Relaxed point defects in GaHgGeI (Pmma)

Each is one defect in a periodic cell, named by the atoms that it adds and removes. Nearby atoms may have rearranged, and its site needn't be the most stable one. Unless it was free, the lattice is the bulk crystal's, which may come from another functional.

One interstitial H atom (Ga12Ge12HHg12I12, charge +1), loosely relaxed in r2SCAN+rVV10:
49
Lattice="0 0 10.4695 11.1239 0 0 0 12.8443 0" pbc="T T T"
Hg 5.547 6.42 -0.001
Hg 10.641 2.142 0.443
I 2.665 0.053 0.849
I 2.671 4.213 0.842
I 2.736 8.554 0.838
Ge 5.709 2.134 2.53
Ge 10.791 6.431 2.479
Ge 5.751 10.695 2.537
Ge 10.781 10.674 2.498
Ge 5.762 6.424 2.556
Hg 8.28 6.418 2.812
Hg 8.266 10.693 2.819
Ga 0.762 4.318 2.891
Ga 4.679 4.295 2.874
Ga 0.761 8.551 2.889
Ga 4.682 8.559 2.89
Ga 0.755 12.788 2.895
Ga 4.668 12.825 2.873
Hg 8.186 2.13 3.024
Ge 10.754 2.133 2.979
I 2.734 4.318 4.836
I 2.721 8.559 4.837
I 2.732 12.797 4.841
I 8.328 4.357 5.58
I 8.367 8.568 5.565
I 8.336 12.779 5.592
Hg 2.842 2.146 7.487
Ga 6.36 4.299 7.515
Ga 10.326 4.348 7.464
Ga 6.426 8.564 7.529
Ga 10.336 8.564 7.501
Ga 6.359 12.832 7.52
Ga 10.322 12.778 7.49
Ge 0.281 2.139 7.577
Hg 2.833 6.43 7.573
Hg 2.827 10.706 7.583
Ge 5.34 2.145 7.892
Ge 0.319 6.443 7.874
Ge 5.339 6.442 7.914
Ge 0.315 10.68 7.891
Ge 5.335 10.689 7.894
H 0.296 2.149 9.188
I 8.427 4.259 9.549
I 8.418 0.032 9.571
I 8.369 8.565 9.565
Hg 5.549 2.141 10.445
Hg 0.002 6.435 10.412
Hg 11.114 10.678 10.43
Hg 5.538 10.701 10.451

One interstitial H atom (Ga12Ge12HHg12I12, charge -1), loosely relaxed in r2SCAN+rVV10:
49
Lattice="0 0 10.4695 11.1239 0 0 0 12.8443 0" pbc="T T T"
Hg 5.568 2.371 0.021
Hg 5.557 6.454 0.007
Hg 5.556 10.529 0.011
I 2.964 0.02 0.591
I 2.685 4.312 0.874
I 2.688 8.601 0.885
Ge 10.882 2.085 2.511
Ge 10.758 6.475 2.537
Ge 10.871 10.848 2.539
Ge 5.83 2.196 2.571
Ge 5.715 6.442 2.577
Ge 5.827 10.692 2.559
Ga 4.758 0.025 2.66
Hg 8.358 2.167 2.817
Hg 8.348 10.73 2.838
Ga 0.678 4.307 2.879
Ga 4.681 4.279 2.924
Hg 8.236 6.451 2.856
Ga 0.684 8.632 2.894
Ga 4.683 8.608 2.933
Ga 0.509 0.048 3.602
I 2.997 0.014 4.774
I 2.66 4.29 4.847
I 2.667 8.581 4.864
H 11.112 0.013 5.206
I 8.44 4.31 5.608
I 8.432 8.599 5.608
I 8.119 0.039 5.717
Ga 10.638 0 6.812
Hg 2.788 2.179 7.641
Ga 6.443 4.302 7.561
Ga 10.436 4.258 7.558
Hg 2.879 6.437 7.61
Ga 6.424 8.63 7.551
Ga 10.432 8.586 7.558
Hg 2.764 10.724 7.656
Ga 6.369 0.04 7.835
Ge 0.261 2.042 7.891
Ge 5.306 2.217 7.941
Ge 0.355 6.419 7.916
Ge 5.399 6.463 7.905
Ge 5.288 10.715 7.932
Ge 0.234 10.807 7.919
I 8.443 4.299 9.593
I 8.43 8.592 9.578
I 8.154 0.034 9.916
Hg 0.011 1.883 10.436
Hg 11.115 6.456 10.46
Hg 11.097 10.997 10.461
